Relaxed surfaces of HfSnSe (P4/nmm)

Miller indices refer to the conventional cell with roughly a = 3.9 Å, c = 8.1 Å. A slab's termination, or an adsorbate's site, needn't be the most stable one. Unless it was free, the lattice is the bulk crystal's, which may come from another functional.

A (100) slab (6 Hf, 6 Se and 6 Sn atoms), relaxed in r2SCAN:
18
Lattice="3.9571 0 0 0 8.3103 0 0 0 24.8927" pbc="T T F"
Sn 2.968 7.777 7.003
Se 0.989 3.116 7.612
Hf 0.989 5.674 8.136
Sn 0.989 0.048 9.169
Hf 2.968 2.348 9.436
Se 2.968 5.077 9.824
Sn 2.968 8.298 11.39
Se 0.989 3.136 11.466
Hf 0.989 5.99 11.577
Hf 2.968 2.32 13.316
Se 2.968 5.174 13.426
Sn 0.989 0.012 13.503
Se 0.989 3.233 15.069
Hf 0.989 5.962 15.456
Sn 2.968 8.262 15.723
Hf 2.968 2.636 16.757
Se 2.968 5.194 17.281
Sn 0.989 0.533 17.89

A (100) slab with H added as an adsorbate (1 H, 12 Hf, 12 Se and 12 Sn atoms), relaxed in r2SCAN with the first 18 atoms held:
37
Lattice="7.9141 0 0 0 8.3103 0 0 0 24.8927" pbc="T T F"
Sn 2.968 7.777 5.753
Sn 6.925 7.777 5.753
Se 0.989 3.116 6.362
Se 4.946 3.116 6.362
Hf 0.989 5.674 6.886
Hf 4.946 5.674 6.886
Sn 0.989 0.048 7.919
Sn 4.946 0.048 7.919
Hf 2.968 2.348 8.186
Hf 6.925 2.348 8.186
Se 2.968 5.077 8.574
Se 6.925 5.077 8.574
Sn 2.968 8.298 10.14
Sn 6.925 8.298 10.14
Se 0.989 3.136 10.216
Se 4.946 3.136 10.216
Hf 0.989 5.99 10.327
Hf 4.946 5.99 10.327
Hf 3.01 2.33 12.105
Hf 6.883 2.33 12.105
Sn 4.946 0.006 12.213
Se 2.977 5.17 12.167
Se 6.915 5.17 12.167
Sn 0.989 0.016 12.255
Se 0.989 3.24 13.751
Se 4.946 3.207 13.951
Hf 4.946 5.944 14.178
Hf 0.989 5.993 14.27
Sn 3.042 8.294 14.423
Sn 6.851 8.294 14.423
Hf 2.677 2.582 15.65
Hf 7.216 2.582 15.65
Se 3.01 5.192 15.964
Se 6.882 5.192 15.964
Sn 0.989 0.102 16.463
H 0.989 3.078 16.581
Sn 4.946 0.524 16.657

A (100) slab with H added as an adsorbate (1 H, 12 Hf, 12 Se and 12 Sn atoms), relaxed in r2SCAN with the first 18 atoms held:
37
Lattice="7.9141 0 0 0 8.3103 0 0 0 24.8927" pbc="T T F"
Sn 2.968 7.777 5.753
Sn 6.925 7.777 5.753
Se 0.989 3.116 6.362
Se 4.946 3.116 6.362
Hf 0.989 5.674 6.886
Hf 4.946 5.674 6.886
Sn 0.989 0.048 7.919
Sn 4.946 0.048 7.919
Hf 2.968 2.348 8.186
Hf 6.925 2.348 8.186
Se 2.968 5.077 8.574
Se 6.925 5.077 8.574
Sn 2.968 8.298 10.14
Sn 6.925 8.298 10.14
Se 0.989 3.136 10.216
Se 4.946 3.136 10.216
Hf 0.989 5.99 10.327
Hf 4.946 5.99 10.327
Hf 2.972 2.318 12.064
Hf 6.925 2.313 12.074
Se 2.968 5.167 12.176
Se 6.924 5.166 12.16
Sn 1.005 0.014 12.252
Sn 4.934 0.013 12.27
Se 0.985 3.226 13.808
Se 4.952 3.229 13.812
Hf 0.983 5.952 14.151
Hf 4.926 5.963 14.183
Sn 6.93 8.256 14.431
Sn 2.944 8.282 14.516
Hf 6.936 2.639 15.509
Hf 2.957 2.677 15.546
Se 2.952 5.242 15.999
Se 6.926 5.208 16.001
Sn 5.029 0.477 16.67
Sn 0.941 0.581 16.771
H 2.789 1.901 17.245

A (100) slab (12 Hf, 12 Se and 12 Sn atoms), relaxed in r2SCAN with the first 18 atoms held:
36
Lattice="7.9141 0 0 0 8.3103 0 0 0 24.8927" pbc="T T F"
Sn 2.968 7.777 5.753
Sn 6.925 7.777 5.753
Se 0.989 3.116 6.362
Se 4.946 3.116 6.362
Hf 0.989 5.674 6.886
Hf 4.946 5.674 6.886
Sn 0.989 0.048 7.919
Sn 4.946 0.048 7.919
Hf 2.968 2.348 8.186
Hf 6.925 2.348 8.186
Se 2.968 5.077 8.574
Se 6.925 5.077 8.574
Sn 2.968 8.298 10.14
Sn 6.925 8.298 10.14
Se 0.989 3.136 10.216
Se 4.946 3.136 10.216
Hf 0.989 5.99 10.327
Hf 4.946 5.99 10.327
Hf 2.967 2.323 12.071
Hf 6.925 2.323 12.071
Sn 4.946 0.017 12.249
Se 2.968 5.176 12.176
Se 6.925 5.176 12.176
Sn 0.989 0.016 12.25
Se 0.989 3.236 13.818
Se 4.946 3.236 13.818
Hf 0.989 5.967 14.208
Hf 4.946 5.966 14.205
Sn 2.969 8.267 14.469
Sn 6.924 8.267 14.469
Hf 2.969 2.636 15.509
Hf 6.924 2.636 15.509
Se 2.968 5.197 16.028
Se 6.924 5.197 16.028
Sn 0.989 0.533 16.627
Sn 4.946 0.538 16.631
